Relaxed structures: Ag(001) on ZnWO4(010) (wolframite structure)

The metal film is strained to fit the substrate, and the learned potential PET-MAD placed it. DFT then relaxed the substrate's upper half and the film's two nearest planes, with the rest of the film rigid.

The substrate's slab alone (80 O, 20 W and 20 Zn atoms), relaxed in r2SCAN+rVV10:
120
Lattice="-4.8252 -9.3138 0 9.8406 -4.6569 0 0 0 29.4182" pbc="T T F"
O 2.899 -12.769 5.503
O -0.241 -10.504 5.5
O 4.66 -10.504 5.5
O -2.04 -8.113 5.503
O 2.861 -8.113 5.503
O 7.762 -8.113 5.503
O -0.279 -5.847 5.5
O 4.622 -5.847 5.5
O 2.823 -3.456 5.503
O -0.317 -1.19 5.5
Zn -3.591 -9.308 6.032
Zn 1.31 -9.308 6.032
Zn 6.212 -9.308 6.032
Zn 1.272 -4.651 6.032
Zn 6.174 -4.651 6.032
W 3.779 -11.633 6.558
W -1.161 -6.977 6.558
W 3.741 -6.977 6.558
W -1.199 -2.32 6.558
W 3.703 -2.32 6.558
O 5.287 -12.67 7.081
O 2.268 -10.606 7.081
O 0.347 -8.014 7.081
O 5.248 -8.014 7.081
O -2.671 -5.949 7.081
O 2.23 -5.949 7.081
O 7.131 -5.949 7.081
O 0.309 -3.357 7.081
O 5.21 -3.357 7.081
O 2.192 -1.292 7.081
O 2.856 -12.655 8.256
O -0.21 -10.627 8.253
O 4.691 -10.627 8.253
O -2.083 -7.998 8.256
O 2.818 -7.998 8.256
O 7.719 -7.998 8.256
O -0.248 -5.97 8.253
O 4.653 -5.97 8.253
O 2.78 -3.341 8.256
O -0.286 -1.313 8.253
W 1.323 -11.645 8.725
W -3.616 -6.988 8.725
W 1.285 -6.988 8.725
W 6.186 -6.988 8.725
W 1.247 -2.331 8.725
Zn -1.148 -9.316 9.477
Zn 3.753 -9.316 9.477
Zn -1.187 -4.659 9.477
Zn 3.715 -4.659 9.477
Zn 8.616 -4.659 9.477
O 5.481 -12.837 9.826
O 2.062 -10.447 9.826
O 0.541 -8.18 9.826
O 5.442 -8.18 9.826
O -2.878 -5.79 9.826
O 2.024 -5.79 9.826
O 6.925 -5.79 9.826
O 0.503 -3.523 9.826
O 5.404 -3.523 9.826
O 1.985 -1.134 9.826
O 3.03 -12.837 11.219
O -0.389 -10.447 11.219
O 4.512 -10.447 11.219
O -1.909 -8.18 11.219
O 2.992 -8.18 11.219
O 7.893 -8.18 11.219
O -0.427 -5.79 11.219
O 4.474 -5.79 11.219
O 2.954 -3.523 11.219
O -0.465 -1.134 11.219
Zn -3.599 -9.314 11.568
Zn 1.302 -9.314 11.568
Zn 6.203 -9.314 11.568
Zn 1.264 -4.657 11.568
Zn 6.165 -4.657 11.568
W 3.771 -11.642 12.32
W -1.168 -6.985 12.32
W 3.733 -6.985 12.32
W -1.206 -2.328 12.32
W 3.695 -2.328 12.32
O 5.305 -12.658 12.79
O 2.238 -10.629 12.789
O 0.365 -8.001 12.79
O 5.266 -8.001 12.79
O -2.701 -5.973 12.789
O 2.2 -5.973 12.789
O 7.101 -5.973 12.789
O 0.327 -3.344 12.79
O 5.229 -3.344 12.79
O 2.162 -1.316 12.789
O 2.828 -12.677 13.964
O -0.19 -10.613 13.963
O 4.711 -10.613 13.963
O -2.111 -8.02 13.964
O 2.79 -8.02 13.964
O 7.691 -8.02 13.964
O -0.228 -5.957 13.963
O 4.673 -5.957 13.963
O 2.752 -3.364 13.964
O -0.266 -1.3 13.963
W 1.319 -11.647 14.486
W -3.621 -6.99 14.486
W 1.281 -6.99 14.486
W 6.182 -6.99 14.486
W 1.242 -2.333 14.486
Zn -1.151 -9.318 15.011
Zn 3.75 -9.318 15.011
Zn -1.19 -4.661 15.011
Zn 3.712 -4.661 15.011
Zn 8.613 -4.661 15.011
O 5.34 -12.779 15.541
O 2.199 -10.513 15.54
O 0.4 -8.122 15.541
O 5.301 -8.122 15.541
O -2.74 -5.857 15.54
O 2.161 -5.856 15.54
O 7.062 -5.856 15.54
O 0.362 -3.465 15.541
O 5.263 -3.465 15.541
O 2.123 -1.2 15.54

The strained film alone (52 Ag atoms), relaxed in r2SCAN+rVV10:
52
Lattice="-4.8252 -9.3138 0 9.8406 -4.6569 0 0 0 29.4182" pbc="T T F"
Ag 1.782 -11.999 17.968
Ag 4.41 -10.566 17.968
Ag 0.254 -9.491 17.968
Ag 7.037 -9.133 17.968
Ag -3.902 -8.416 17.968
Ag 2.881 -8.058 17.968
Ag -1.275 -6.983 17.968
Ag 5.509 -6.625 17.968
Ag 1.353 -5.551 17.968
Ag 8.136 -5.192 17.968
Ag 3.98 -4.118 17.968
Ag -0.176 -3.043 17.968
Ag 2.451 -1.61 17.968
Ag 3.861 -12.536 19.889
Ag 6.488 -11.103 19.889
Ag 2.333 -10.028 19.889
Ag -1.824 -8.953 19.889
Ag 4.96 -8.595 19.889
Ag 0.804 -7.52 19.889
Ag 7.587 -7.162 19.889
Ag 3.431 -6.087 19.889
Ag -0.725 -5.013 19.889
Ag 6.059 -4.655 19.889
Ag 1.903 -3.58 19.889
Ag 4.53 -2.147 19.889
Ag 0.374 -1.072 19.889
Ag 1.785 -11.996 21.855
Ag 4.413 -10.563 21.855
Ag 0.257 -9.489 21.855
Ag 7.04 -9.13 21.855
Ag -3.899 -8.414 21.855
Ag 2.884 -8.056 21.855
Ag -1.272 -6.981 21.855
Ag 5.512 -6.623 21.855
Ag 1.356 -5.548 21.855
Ag 8.139 -5.19 21.855
Ag 3.983 -4.115 21.855
Ag -0.173 -3.041 21.855
Ag 2.455 -1.608 21.855
Ag 3.863 -12.533 23.892
Ag 6.491 -11.101 23.892
Ag 2.335 -10.026 23.892
Ag -1.821 -8.951 23.892
Ag 4.962 -8.593 23.892
Ag 0.806 -7.518 23.892
Ag 7.59 -7.16 23.892
Ag 3.434 -6.085 23.892
Ag -0.722 -5.011 23.892
Ag 6.061 -4.653 23.892
Ag 1.905 -3.578 23.892
Ag 4.533 -2.145 23.892
Ag 0.377 -1.07 23.892
